Relaxed structures: Pnma SrTa2O6(100) on P21/m HfSe3(001)

1 cell of SrTa2O6(100) on 2 of HfSe3(001), with [001] along [100]; the film is strained by −2.3% and −4.1% in the plane and +2.9% along its normal. The learned potential PET-MAD placed the film on the substrate, for up to three pairs of terminations. DFT then relaxed up to 6 Å on each side of the interface, with the rest of the substrate held and the rest of the film rigid, and the same atoms of each slab alone.

The interface (12 Hf, 48 O, 36 Se, 8 Sr and 16 Ta atoms), relaxed in r2SCAN+rVV10:
120
Lattice="0 5.3766 0 -7.4461 0 0 0 0 64" pbc="T T F"
Se -6.521 2.143 7.235
Se -2.799 2.143 7.235
Se -6.514 5.163 7.214
Se -2.791 5.163 7.214
Hf -4.657 0.96 8.835
Hf -0.933 0.96 8.835
Se -4.654 3.65 9.825
Se -0.931 3.65 9.825
Se -6.516 0.956 10.805
Se -2.793 0.956 10.805
Hf -6.515 3.645 11.792
Hf -2.792 3.645 11.792
Se -4.654 2.452 13.39
Se -0.931 2.452 13.39
Se -4.654 4.816 13.422
Se -0.931 4.816 13.422
Se -6.515 1.014 16.632
Se -2.792 1.014 16.632
Se -6.515 3.378 16.665
Se -2.792 3.378 16.665
Hf -4.654 2.184 18.262
Hf -0.931 2.184 18.262
Se -4.654 4.875 19.241
Se -0.931 4.875 19.241
Se -6.515 2.185 20.229
Se -2.792 2.185 20.229
Hf -6.515 4.876 21.207
Hf -2.792 4.876 21.207
Se -4.654 0.67 22.837
Se -0.931 0.67 22.837
Se -4.654 3.683 22.805
Se -0.931 3.683 22.805
Se -6.515 2.244 26.048
Se -2.792 2.244 26.048
Se -6.515 4.609 26.08
Se -2.792 4.609 26.08
Hf -4.654 3.415 27.677
Hf -0.931 3.415 27.677
Se -0.927 0.731 28.643
Se -4.651 0.73 28.67
Se -6.52 3.41 29.646
Se -2.784 3.409 29.646
Hf -6.544 0.723 30.625
Hf -2.751 0.724 30.627
Se -4.622 4.886 32.151
Se -0.901 4.874 32.179
Se -4.68 1.863 32.291
Se -0.951 1.853 32.346
O -6.484 4.607 34.97
O -2.399 4.611 34.967
Sr -4.437 3.385 35.174
O -4.436 0.692 35.791
O -0.713 1.309 35.785
Ta -6.422 0.569 36.174
Ta -2.449 0.571 36.175
O -5.937 2.445 36.984
O -2.932 2.444 36.983
O -6.678 5.117 37.816
O -2.188 5.117 37.815
O -0.71 2.929 38.611
Ta -6.238 3.289 38.618
Ta -2.626 3.288 38.617
O -4.432 4.008 38.772
Sr -0.711 0.633 39.748
O -2.871 1.92 39.948
O -5.999 1.919 39.95
O -6.577 4.322 40.491
O -2.286 4.323 40.492
Sr -4.431 0.234 40.735
O -0.717 2.256 41.654
Ta -6.363 2.941 41.824
Ta -2.533 2.947 41.826
O -4.436 3.328 41.864
O -5.883 1.177 42.671
O -2.982 1.171 42.668
O -6.706 3.861 43.441
O -2.163 3.866 43.438
Ta -6.25 0.258 44.284
Ta -2.635 0.255 44.285
O -0.711 0.638 44.251
O -4.437 4.944 44.458
Sr -0.707 2.924 45.374
O -6.007 1.635 45.617
O -2.851 1.634 45.619
O -6.575 4.609 46.154
O -2.285 4.61 46.151
Sr -4.431 3.321 46.393
O -0.701 1.297 47.313
O -4.425 0.223 47.525
Ta -6.329 0.61 47.486
Ta -2.499 0.612 47.486
O -5.88 2.385 48.327
O -2.979 2.379 48.329
O -6.699 5.069 49.102
O -2.155 5.071 49.103
O -0.705 2.915 49.909
Ta -6.227 3.302 49.945
Ta -2.611 3.297 49.944
O -4.426 3.985 50.118
Sr -0.709 0.631 51.035
O -6.01 1.924 51.279
O -2.855 1.919 51.275
O -6.582 4.333 51.817
O -2.276 4.33 51.816
Sr -4.431 0.245 52.057
O -0.708 2.243 52.984
Ta -6.353 2.97 53.154
Ta -2.509 2.969 53.154
O -4.431 3.294 53.153
O -5.932 1.139 53.973
O -2.93 1.138 53.97
O -6.654 3.831 54.775
O -2.209 3.831 54.773
Ta -6.18 0.328 55.624
Ta -2.684 0.329 55.623
O -4.432 5.001 56.008
O -0.71 0.129 56.077
Sr -0.709 2.94 56.618
O -6.156 1.69 56.797
O -2.707 1.694 56.794

The strained slab of Pnma SrTa2O6(100) alone (48 O, 8 Sr and 16 Ta atoms), relaxed in r2SCAN+rVV10:
72
Lattice="0 5.3766 0 -7.4461 0 0 0 0 35.84" pbc="T T F"
O -6.43 4.567 7.029
O -2.413 4.569 7.027
Sr -4.421 3.331 7.188
O -4.421 0.748 7.74
O -0.697 1.273 7.796
Ta -6.402 0.557 8.197
Ta -2.439 0.558 8.196
O -5.92 2.43 9.032
O -2.92 2.432 9.03
O -6.65 5.12 9.848
O -2.192 5.121 9.847
O -0.697 2.942 10.647
Ta -6.223 3.288 10.657
Ta -2.616 3.288 10.656
O -4.42 4.008 10.816
Sr -0.699 0.634 11.779
O -5.988 1.921 11.99
O -2.857 1.922 11.988
O -6.565 4.327 12.531
O -2.273 4.327 12.532
Sr -4.419 0.238 12.774
O -0.704 2.26 13.693
Ta -6.351 2.946 13.864
Ta -2.52 2.952 13.865
O -4.424 3.332 13.903
O -5.87 1.181 14.711
O -2.969 1.175 14.708
O -6.693 3.865 15.481
O -2.15 3.87 15.478
Ta -6.237 0.262 16.324
Ta -2.622 0.259 16.325
O -0.698 0.642 16.291
O -4.424 4.949 16.497
Sr -0.694 2.928 17.414
O -5.994 1.639 17.657
O -2.838 1.638 17.659
O -6.563 4.613 18.194
O -2.273 4.614 18.191
Sr -4.419 3.325 18.433
O -0.688 1.301 19.353
Ta -6.316 0.614 19.526
Ta -2.487 0.616 19.526
O -4.412 0.227 19.565
O -5.867 2.389 20.367
O -2.967 2.383 20.369
O -6.686 5.074 21.141
O -2.142 5.075 21.143
O -0.692 2.919 21.948
Ta -6.214 3.306 21.985
Ta -2.598 3.301 21.984
O -4.414 3.989 22.158
Sr -0.697 0.635 23.075
O -5.998 1.928 23.319
O -2.842 1.923 23.314
O -6.57 4.337 23.857
O -2.264 4.334 23.856
Sr -4.418 0.249 24.097
O -0.696 2.247 25.024
Ta -6.34 2.974 25.194
Ta -2.497 2.973 25.194
O -4.418 3.298 25.193
O -5.919 1.144 26.012
O -2.918 1.142 26.01
O -6.642 3.835 26.814
O -2.197 3.835 26.812
Ta -6.168 0.332 27.664
Ta -2.672 0.334 27.663
O -4.419 5.005 28.048
O -0.697 0.133 28.117
Sr -0.696 2.944 28.658
O -6.144 1.694 28.837
O -2.695 1.699 28.834
